Relaxed structures: P63mc BeO(11-20) on Fd-3m Ge(100)

4 cells of BeO(11-20) on 5 of Ge(100), with [1-100] along [01-3]; the film is strained by +2.5% and −4.0% in the plane and +0.9% along its normal. The learned potential PET-MAD placed the film on the substrate, for up to three pairs of terminations. DFT then relaxed up to 6 Å on each side of the interface, with the rest of the substrate held and the rest of the film rigid, and the same atoms of each slab alone.

The interface (96 Be, 80 Ge, 10 H and 96 O atoms), relaxed in r2SCAN+rVV10:
282
Lattice="4.0008 8.0016 0 -8.0016 4.0008 0 0 0 53.76" pbc="T T F"
H -2.807 2.016 7.399
H -1.188 2.007 7.404
H -6.807 6.016 7.399
H -5.189 6.008 7.404
H -2.807 6.016 7.399
H -1.188 6.008 7.404
H 1.194 6.016 7.399
H 2.812 6.008 7.404
H -2.807 10.017 7.399
H -1.188 10.009 7.404
Ge -3.996 2.009 8.344
Ge 0.005 2.009 8.344
Ge -3.996 6.01 8.344
Ge 0.005 6.01 8.344
Ge -3.996 10.011 8.344
Ge 0.003 0.008 9.721
Ge -3.997 4.009 9.721
Ge 0.003 4.009 9.721
Ge -3.997 8.01 9.721
Ge 0.003 8.01 9.721
Ge -5.998 4.005 11.13
Ge -1.997 4.005 11.13
Ge 2.004 4.005 11.13
Ge -1.997 8.006 11.13
Ge 2.004 8.006 11.13
Ge -1.999 2.005 12.551
Ge -6 6.005 12.551
Ge -1.999 6.005 12.551
Ge 2.001 6.005 12.551
Ge -2 10.006 12.551
Ge -4.001 2 13.968
Ge 0 2 13.968
Ge -4.001 6.001 13.968
Ge 0 6.001 13.968
Ge -4.001 10.002 13.968
Ge 0 0 15.382
Ge -4.001 4.001 15.382
Ge 0 4.001 15.382
Ge -4.001 8.002 15.382
Ge 0 8.002 15.382
Ge -6.001 4.001 16.797
Ge -2 4.001 16.797
Ge 2 4.001 16.797
Ge -2 8.002 16.797
Ge 2 8.002 16.797
Ge -2 2 18.211
Ge -6.001 6.001 18.211
Ge -2 6.001 18.211
Ge 2 6.001 18.211
Ge -2 10.002 18.211
Ge -4.001 2 19.626
Ge 0 2 19.626
Ge -4.001 6.001 19.626
Ge 0 6.001 19.626
Ge -4.001 10.002 19.626
Ge 0 0 21.04
Ge -4.001 4.001 21.04
Ge 0 4.001 21.04
Ge -4.001 8.002 21.04
Ge 0 8.002 21.04
Ge -6.001 4.001 22.455
Ge -2 4.001 22.455
Ge 2 4.001 22.455
Ge -2 8.002 22.455
Ge 2 8.002 22.455
Ge -2 2 23.869
Ge -6.001 6.001 23.869
Ge -2 6.001 23.869
Ge 2 6.001 23.869
Ge -2 10.002 23.869
Ge 0.002 1.971 25.317
Ge 0 5.922 25.281
Ge -4.012 6.089 25.253
Ge -0.006 9.963 25.268
Ge -4 10.082 25.289
Ge -4.01 4.045 26.55
Ge 0.051 7.922 26.679
Ge -4.004 8.11 26.695
Ge -0.007 3.943 26.757
Ge 3.975 8.011 26.824
Ge -2.102 3.974 28.031
Ge -2.008 7.879 28.1
Ge -5.934 4.024 28.161
Ge 2.016 4.078 28.206
Ge 1.965 7.93 28.268
Ge -0.968 9.929 28.928
Ge -4.957 6.071 29.221
Ge -2.544 2.017 29.494
Ge -2.409 5.905 29.532
Ge 1.088 5.936 29.559
O 2.251 5.832 31.5
O -5.116 6.095 31.468
O 0.244 1.768 31.592
Be -2.361 3.122 31.604
O -3.776 3.818 31.627
O -1.109 4.074 31.632
Be -3.663 5.345 31.626
O -3.082 10.152 31.586
Be 0.169 3.289 31.747
Be -0.356 7.201 31.722
O -1.744 7.851 31.65
O 0.895 8.09 31.661
Be -4.304 9.263 31.724
Be -6.359 5.196 31.752
Be 2.216 7.373 31.787
Be -1.779 9.357 31.798
Be -5.302 7.073 32.838
Be -0.652 1.391 32.884
O -2.13 2.14 32.93
Be -4.606 3.418 32.892
O 1.202 3.793 32.87
O -6.12 4.172 32.921
Be -1.317 5.036 32.868
Be 1.331 5.384 32.873
O -2.812 5.817 32.918
O -0.134 6.138 32.908
Be -2.623 7.397 32.889
O 3.203 7.786 32.926
O -4.143 8.175 32.865
Be 0.697 9.07 32.908
O -0.801 9.822 32.946
Be -3.281 11.078 32.893
O 2.178 5.793 34.245
O -5.135 6.181 34.234
O 0.185 1.799 34.275
Be -2.308 3.06 34.272
Be 0.352 3.402 34.282
O -3.81 3.806 34.293
O -1.128 4.164 34.283
Be -6.312 5.072 34.286
Be -3.635 5.404 34.27
Be -0.316 7.057 34.285
Be 2.35 7.403 34.299
O -1.82 7.802 34.289
O 0.864 8.156 34.295
Be -4.314 9.065 34.277
Be -1.635 9.406 34.301
O -3.134 10.166 34.274
Be -0.647 1.406 35.627
O -2.133 2.163 35.633
Be -4.637 3.407 35.628
O 1.187 3.798 35.622
O -6.135 4.171 35.628
Be -1.317 5.06 35.625
Be 1.353 5.402 35.623
O -2.821 5.803 35.63
O -0.134 6.16 35.631
Be -5.313 7.063 35.614
Be -2.643 7.403 35.63
O 3.185 7.797 35.631
O -4.14 8.168 35.62
Be 0.688 9.066 35.633
O -0.816 9.804 35.639
Be -3.311 11.067 35.627
O 0.179 1.799 36.983
Be -2.314 3.065 36.982
Be 0.356 3.403 36.983
O -3.822 3.799 36.983
O -1.137 4.168 36.982
Be -6.315 5.066 36.982
Be -3.645 5.404 36.983
O 2.179 5.8 36.983
O -5.137 6.168 36.982
Be -0.313 7.066 36.982
Be 2.357 7.404 36.983
O -1.822 7.8 36.983
O 0.864 8.168 36.982
Be -4.314 9.066 36.982
Be -1.644 9.405 36.983
O -3.137 10.169 36.982
Be -0.644 1.403 38.34
O -2.137 2.167 38.339
Be -4.645 3.404 38.34
O 1.179 3.799 38.34
O -6.138 4.168 38.339
Be -1.314 5.066 38.339
Be 1.357 5.404 38.34
O -2.822 5.8 38.34
O -0.136 6.168 38.339
Be -5.314 7.066 38.339
Be -2.644 7.404 38.34
O 3.179 7.8 38.34
O -4.137 8.168 38.339
Be 0.687 9.066 38.339
O -0.822 9.801 38.34
Be -3.314 11.067 38.339
O 0.179 1.799 39.697
Be -2.314 3.065 39.696
Be 0.356 3.403 39.697
O -3.822 3.799 39.697
O -1.137 4.168 39.696
Be -6.315 5.066 39.696
Be -3.645 5.404 39.697
O 2.179 5.8 39.697
O -5.137 6.168 39.696
Be -0.313 7.066 39.696
Be 2.357 7.404 39.697
O -1.822 7.8 39.697
O 0.864 8.168 39.696
Be -4.314 9.066 39.696
Be -1.644 9.405 39.697
O -3.137 10.169 39.696
Be -0.644 1.403 41.054
O -2.137 2.167 41.053
Be -4.645 3.404 41.054
O 1.179 3.799 41.054
O -6.138 4.168 41.053
Be -1.314 5.066 41.052
Be 1.357 5.404 41.054
O -2.822 5.8 41.054
O -0.136 6.168 41.053
Be -5.314 7.066 41.052
Be -2.644 7.404 41.054
O 3.179 7.8 41.054
O -4.137 8.168 41.053
Be 0.687 9.066 41.052
O -0.822 9.801 41.054
Be -3.314 11.067 41.052
O 0.179 1.799 42.411
Be -2.314 3.065 42.409
Be 0.356 3.403 42.411
O -3.822 3.799 42.411
O -1.137 4.168 42.41
Be -6.315 5.066 42.409
Be -3.645 5.404 42.411
O 2.179 5.8 42.411
O -5.137 6.168 42.41
Be -0.313 7.066 42.409
Be 2.357 7.404 42.411
O -1.822 7.8 42.411
O 0.864 8.168 42.41
Be -4.314 9.066 42.409
Be -1.644 9.405 42.411
O -3.137 10.169 42.41
Be -0.652 1.401 43.744
Be -4.653 3.402 43.744
Be -1.318 5.072 43.742
Be 1.348 5.402 43.744
Be -5.319 7.072 43.742
Be -2.653 7.402 43.744
Be 0.682 9.073 43.742
Be -3.318 11.073 43.742
O -2.136 2.171 43.76
O 1.176 3.796 43.761
O -6.137 4.171 43.76
O -2.825 5.796 43.761
O -0.136 6.172 43.76
O 3.177 7.797 43.761
O -4.137 8.172 43.76
O -0.824 9.797 43.761
O 0.177 1.8 45.122
O -3.824 3.8 45.122
O -1.138 4.17 45.121
O 2.178 5.8 45.122
O -5.138 6.17 45.121
O -1.823 7.801 45.122
O 0.863 8.17 45.121
O -3.138 10.171 45.121
Be -2.309 3.079 45.151
Be 0.348 3.392 45.154
Be -6.31 5.079 45.151
Be -3.653 5.392 45.154
Be -0.309 7.079 45.151
Be 2.349 7.393 45.154
Be -4.309 9.08 45.151
Be -1.652 9.393 45.154
Be -0.831 1.323 46.263
Be -4.832 3.324 46.263
Be -1.361 5.265 46.26
Be 1.17 5.324 46.263
Be -5.361 7.266 46.26
Be -2.831 7.324 46.263
Be 0.64 9.266 46.26
Be -3.361 11.266 46.26
O -2.115 2.133 46.441
O 1.222 3.805 46.443
O -6.116 4.133 46.441
O -2.779 5.805 46.443
O -0.115 6.134 46.441
O 3.222 7.806 46.443
O -4.115 8.134 46.441
O -0.778 9.806 46.443

The strained slab of P63mc BeO(11-20) alone (96 Be and 96 O atoms), relaxed in r2SCAN+rVV10:
192
Lattice="4.0008 8.0016 0 -8.0016 4.0008 0 0 0 28" pbc="T T F"
O 0.172 1.816 6.566
O -3.829 3.817 6.566
O -1.167 4.14 6.566
O 2.172 5.817 6.566
O -5.168 6.141 6.566
O -1.829 7.817 6.566
O 0.834 8.141 6.566
O -3.167 10.141 6.566
Be -2.413 3.271 6.741
Be 0.119 3.334 6.741
Be -6.413 5.272 6.741
Be -3.881 5.335 6.741
Be -0.412 7.272 6.741
Be 2.12 7.335 6.741
Be -4.413 9.273 6.741
Be -1.881 9.335 6.741
Be -0.701 1.402 7.851
O -2.191 2.181 7.887
Be -4.702 3.402 7.851
O 1.124 3.811 7.888
O -6.192 4.181 7.887
Be -1.359 5.087 7.851
Be 1.3 5.403 7.851
O -2.876 5.811 7.888
O -0.191 6.182 7.888
Be -5.36 7.087 7.851
Be -2.701 7.403 7.851
O 3.125 7.812 7.888
O -4.191 8.182 7.887
Be 0.641 9.087 7.851
O -0.876 9.812 7.888
Be -3.359 11.088 7.851
O 0.122 1.81 9.254
Be -2.37 3.08 9.268
Be 0.298 3.415 9.268
O -3.879 3.81 9.254
O -1.192 4.184 9.254
Be -6.371 5.08 9.268
Be -3.703 5.415 9.268
O 2.122 5.81 9.254
O -5.192 6.184 9.254
Be -0.37 7.081 9.268
Be 2.298 7.416 9.268
O -1.878 7.811 9.254
O 0.809 8.184 9.254
Be -4.371 9.081 9.268
Be -1.703 9.416 9.268
O -3.192 10.185 9.254
Be -0.7 1.415 10.605
O -2.191 2.178 10.609
Be -4.701 3.416 10.605
O 1.127 3.812 10.609
O -6.192 4.178 10.609
Be -1.369 5.077 10.605
Be 1.301 5.416 10.605
O -2.874 5.812 10.61
O -0.19 6.179 10.609
Be -5.37 7.078 10.605
Be -2.7 7.417 10.605
O 3.127 7.813 10.61
O -4.191 8.179 10.609
Be 0.631 9.078 10.605
O -0.874 9.813 10.61
Be -3.369 11.078 10.605
O 0.125 1.811 11.962
Be -2.368 3.077 11.96
Be 0.302 3.415 11.962
O -3.876 3.811 11.962
O -1.191 4.179 11.961
Be -6.369 5.077 11.96
Be -3.699 5.416 11.962
O 2.125 5.812 11.962
O -5.191 6.18 11.961
Be -0.368 7.078 11.96
Be 2.303 7.416 11.962
O -1.876 7.812 11.962
O 0.81 8.18 11.961
Be -4.368 9.078 11.96
Be -1.698 9.417 11.962
O -3.191 10.181 11.961
Be -0.698 1.415 13.319
O -2.191 2.179 13.318
Be -4.699 3.415 13.319
O 1.125 3.811 13.319
O -6.192 4.179 13.318
Be -1.368 5.077 13.317
Be 1.302 5.416 13.319
O -2.876 5.812 13.319
O -0.191 6.18 13.318
Be -5.369 7.078 13.317
Be -2.698 7.416 13.319
O 3.125 7.812 13.319
O -4.191 8.18 13.318
Be 0.633 9.078 13.317
O -0.876 9.812 13.319
Be -3.368 11.079 13.317
O 0.125 1.811 14.676
Be -2.368 3.077 14.674
Be 0.302 3.415 14.676
O -3.876 3.811 14.676
O -1.191 4.179 14.675
Be -6.369 5.077 14.674
Be -3.699 5.416 14.676
O 2.125 5.812 14.676
O -5.191 6.18 14.675
Be -0.368 7.078 14.674
Be 2.303 7.416 14.676
O -1.876 7.812 14.676
O 0.81 8.18 14.675
Be -4.368 9.078 14.674
Be -1.698 9.417 14.676
O -3.191 10.181 14.675
Be -0.698 1.415 16.033
O -2.191 2.179 16.031
Be -4.699 3.415 16.033
O 1.125 3.811 16.033
O -6.192 4.179 16.031
Be -1.368 5.077 16.031
Be 1.302 5.416 16.033
O -2.876 5.812 16.033
O -0.191 6.18 16.031
Be -5.369 7.078 16.031
Be -2.698 7.416 16.033
O 3.125 7.812 16.033
O -4.191 8.18 16.031
Be 0.633 9.078 16.031
O -0.876 9.812 16.033
Be -3.368 11.079 16.031
O 0.125 1.811 17.389
Be -2.368 3.077 17.388
Be 0.302 3.415 17.39
O -3.876 3.811 17.389
O -1.191 4.179 17.388
Be -6.369 5.077 17.388
Be -3.699 5.416 17.39
O 2.125 5.812 17.389
O -5.191 6.18 17.388
Be -0.368 7.078 17.388
Be 2.303 7.416 17.39
O -1.876 7.812 17.389
O 0.81 8.18 17.388
Be -4.368 9.078 17.388
Be -1.698 9.417 17.39
O -3.191 10.181 17.388
Be -0.706 1.413 18.723
O -2.19 2.183 18.739
Be -4.707 3.414 18.723
O 1.122 3.808 18.74
O -6.191 4.183 18.739
Be -1.372 5.084 18.721
Be 1.294 5.414 18.723
O -2.879 5.808 18.74
O -0.19 6.184 18.739
Be -5.373 7.084 18.721
Be -2.707 7.414 18.723
O 3.123 7.809 18.74
O -4.191 8.184 18.739
Be 0.628 9.085 18.721
O -0.878 9.809 18.74
Be -3.373 11.085 18.721
O 0.123 1.812 20.101
Be -2.363 3.09 20.129
Be 0.294 3.404 20.133
O -3.878 3.812 20.101
O -1.192 4.181 20.1
Be -6.364 5.091 20.129
Be -3.707 5.404 20.133
O 2.124 5.812 20.101
O -5.193 6.182 20.1
Be -0.363 7.091 20.129
Be 2.295 7.404 20.133
O -1.877 7.813 20.101
O 0.809 8.182 20.1
Be -4.364 9.092 20.129
Be -1.706 9.405 20.133
O -3.192 10.183 20.1
Be -0.885 1.335 21.242
Be -4.886 3.335 21.242
Be -1.415 5.277 21.238
Be 1.115 5.336 21.242
Be -5.415 7.277 21.238
Be -2.885 7.336 21.242
Be 0.586 9.278 21.238
Be -3.415 11.278 21.238
O -2.169 2.145 21.42
O 1.168 3.817 21.422
O -6.17 4.145 21.42
O -2.833 5.817 21.422
O -0.169 6.145 21.42
O 3.168 7.818 21.422
O -4.17 8.146 21.42
O -0.832 9.818 21.422
